Relaxed surfaces of Zr2CuSi2 (C2/m)

Miller indices refer to the conventional cell with roughly a = 10.0 Å, b = 3.9 Å, c = 9.6 Å, beta = 117.7°. A slab's termination, or an adsorbate's site, needn't be the most stable one. Unless it was free, the lattice is the bulk crystal's, which may come from another functional.

A (112) slab (8 Cu, 16 Si and 16 Zr atoms), relaxed in r2SCAN:
40
Lattice="5.3481 0 0 -1.3756 12.2331 0 0 0 23.8506" pbc="T T F"
Si -0.557 5.773 7.512
Si 0.504 10.96 7.643
Zr 0.445 8.277 7.912
Cu 3.162 4.181 8.003
Zr 3.168 1.15 8.056
Cu 3.186 7.458 8.354
Si 0.481 0.502 8.494
Zr 3.087 10.32 8.508
Zr 0.477 3.272 8.596
Si 1.553 5.833 8.706
Si 3.406 3.068 10.002
Si -0.914 8.425 10.198
Zr 4.487 5.682 10.339
Cu 1.696 1.527 10.445
Zr 0.475 10.815 10.434
Cu 1.836 4.8 10.835
Zr 1.739 7.745 10.885
Zr 4.431 0.641 11
Si 3.093 10.138 11.215
Si 0.149 3.253 11.359
Si 2.01 0.49 12.491
Si 3.038 5.838 12.635
Zr 3.075 3.102 12.851
Zr 4.392 8.231 12.966
Cu -1.053 11.176 13.016
Cu 0.463 2.216 13.406
Zr 0.308 5.162 13.417
Zr 1.644 10.295 13.512
Si 1.697 7.552 13.652
Si 4.101 0.675 13.849
Si -0.77 10.143 15.144
Zr 1.682 0.471 15.255
Zr 3.044 5.656 15.343
Si 1.677 3.241 15.357
Cu 2.945 8.518 15.497
Zr 4.339 2.593 15.795
Cu 2.969 11.795 15.847
Zr 0.338 7.7 15.938
Si 0.279 5.017 16.208
Si 1.34 10.203 16.338

A (112) slab with F added as an adsorbate (16 Cu, 1 F, 32 Si and 32 Zr atoms), relaxed in r2SCAN with the first 40 atoms held:
81
Lattice="10.6961 0 0 -1.3756 12.2331 0 0 0 23.8506" pbc="T T F"
Si -0.557 5.773 6.262
Si 4.791 5.773 6.262
Si 0.504 10.96 6.393
Si 5.852 10.96 6.393
Zr 0.445 8.277 6.662
Zr 5.793 8.277 6.662
Zr 3.168 1.15 6.806
Zr 8.516 1.15 6.806
Cu 3.162 4.181 6.753
Cu 8.51 4.181 6.753
Cu 3.186 7.458 7.104
Cu 8.534 7.458 7.104
Si 0.481 0.502 7.244
Si 5.829 0.502 7.244
Zr 0.477 3.272 7.346
Zr 5.825 3.272 7.346
Zr 3.087 10.32 7.258
Zr 8.435 10.32 7.258
Si 1.553 5.833 7.456
Si 6.901 5.833 7.456
Si 3.406 3.068 8.752
Si 8.754 3.068 8.752
Si -0.914 8.425 8.948
Si 4.434 8.425 8.948
Zr 4.487 5.682 9.089
Zr 9.835 5.682 9.089
Cu 1.696 1.527 9.195
Cu 7.044 1.527 9.195
Zr 0.475 10.815 9.184
Zr 5.823 10.815 9.184
Cu 1.836 4.8 9.585
Cu 7.184 4.8 9.585
Zr 1.739 7.745 9.635
Zr 7.087 7.745 9.635
Zr 4.431 0.641 9.75
Zr 9.779 0.641 9.75
Si 3.093 10.138 9.965
Si 8.441 10.138 9.965
Si 0.149 3.253 10.109
Si 5.497 3.253 10.109
Si 7.357 0.489 11.241
Si 2.004 0.496 11.273
Si 3.043 5.837 11.385
Si 8.387 5.839 11.383
Zr 3.078 3.1 11.593
Zr 8.418 3.103 11.603
Zr 4.401 8.22 11.712
Zr 9.751 8.238 11.71
Cu -1.048 11.184 11.766
Cu 4.302 11.165 11.778
Cu 0.456 2.192 12.14
Cu 5.813 2.223 12.164
Zr 0.304 5.17 12.154
Zr 5.658 5.151 12.173
Zr 1.628 10.29 12.254
Zr 7.017 10.292 12.251
Si 7.053 7.546 12.398
Si 1.701 7.555 12.396
Si 4.116 0.682 12.599
Si 9.441 0.674 12.584
Si 4.708 10.073 13.866
Si -0.736 10.17 13.886
Zr 7.065 0.465 13.999
Si 1.591 3.331 13.959
Si 7.025 3.227 14.126
Zr 3.041 5.68 14.093
Zr 8.386 5.652 14.089
Zr 1.794 0.545 14.179
Cu 2.968 8.547 14.231
Cu 8.327 8.523 14.238
Cu 3.063 11.559 14.421
Zr 9.691 2.592 14.542
Zr 4.278 2.569 14.597
Cu 8.383 11.833 14.591
Zr 0.336 7.711 14.674
Zr 5.738 7.672 14.702
Si 0.262 5.032 14.958
Si 5.617 5.001 14.957
Si 1.335 10.167 15.128
Si 6.769 10.208 15.083
F 3.025 1.413 15.81

A (112) slab with F added as an adsorbate (16 Cu, 1 F, 32 Si and 32 Zr atoms), relaxed in r2SCAN with the first 40 atoms held:
81
Lattice="10.6961 0 0 -1.3756 12.2331 0 0 0 23.8506" pbc="T T F"
Si -0.557 5.773 6.262
Si 4.791 5.773 6.262
Si 0.504 10.96 6.393
Si 5.852 10.96 6.393
Zr 0.445 8.277 6.662
Zr 5.793 8.277 6.662
Zr 3.168 1.15 6.806
Zr 8.516 1.15 6.806
Cu 3.162 4.181 6.753
Cu 8.51 4.181 6.753
Cu 3.186 7.458 7.104
Cu 8.534 7.458 7.104
Si 0.481 0.502 7.244
Si 5.829 0.502 7.244
Zr 0.477 3.272 7.346
Zr 5.825 3.272 7.346
Zr 3.087 10.32 7.258
Zr 8.435 10.32 7.258
Si 1.553 5.833 7.456
Si 6.901 5.833 7.456
Si 3.406 3.068 8.752
Si 8.754 3.068 8.752
Si -0.914 8.425 8.948
Si 4.434 8.425 8.948
Zr 4.487 5.682 9.089
Zr 9.835 5.682 9.089
Cu 1.696 1.527 9.195
Cu 7.044 1.527 9.195
Zr 0.475 10.815 9.184
Zr 5.823 10.815 9.184
Cu 1.836 4.8 9.585
Cu 7.184 4.8 9.585
Zr 1.739 7.745 9.635
Zr 7.087 7.745 9.635
Zr 4.431 0.641 9.75
Zr 9.779 0.641 9.75
Si 3.093 10.138 9.965
Si 8.441 10.138 9.965
Si 0.149 3.253 10.109
Si 5.497 3.253 10.109
Si 2.016 0.492 11.247
Si 7.358 0.486 11.241
Si 3.043 5.835 11.388
Si 8.387 5.833 11.385
Zr 3.067 3.111 11.587
Zr 8.415 3.096 11.599
Zr 4.393 8.224 11.708
Zr 9.741 8.224 11.711
Cu -1.051 11.179 11.758
Cu 4.29 11.177 11.773
Cu 0.461 2.213 12.151
Cu 5.802 2.21 12.164
Zr 0.309 5.155 12.168
Zr 5.657 5.16 12.153
Zr 1.626 10.285 12.247
Zr 7.002 10.293 12.258
Si 1.696 7.547 12.401
Si 7.043 7.545 12.398
Si 4.1 0.688 12.638
Si 9.451 0.673 12.597
Si -0.784 10.132 13.878
Si 4.642 10.099 13.871
Zr 1.66 0.462 14.004
Zr 7.045 0.463 14
Si 1.67 3.248 14.077
Si 7.027 3.228 14.101
Zr 8.388 5.643 14.089
Zr 3.042 5.674 14.086
Cu 8.296 8.501 14.238
Cu 2.938 8.553 14.239
Zr 9.69 2.587 14.548
Cu 2.983 11.622 14.5
Cu 8.323 11.797 14.598
Zr 0.332 7.687 14.687
Zr 5.705 7.676 14.702
Zr 4.323 2.543 14.758
Si 5.64 5.019 14.923
Si 0.282 5.006 14.959
Si 1.28 10.195 15.118
Si 6.717 10.191 15.089
F 4.086 2.004 16.584
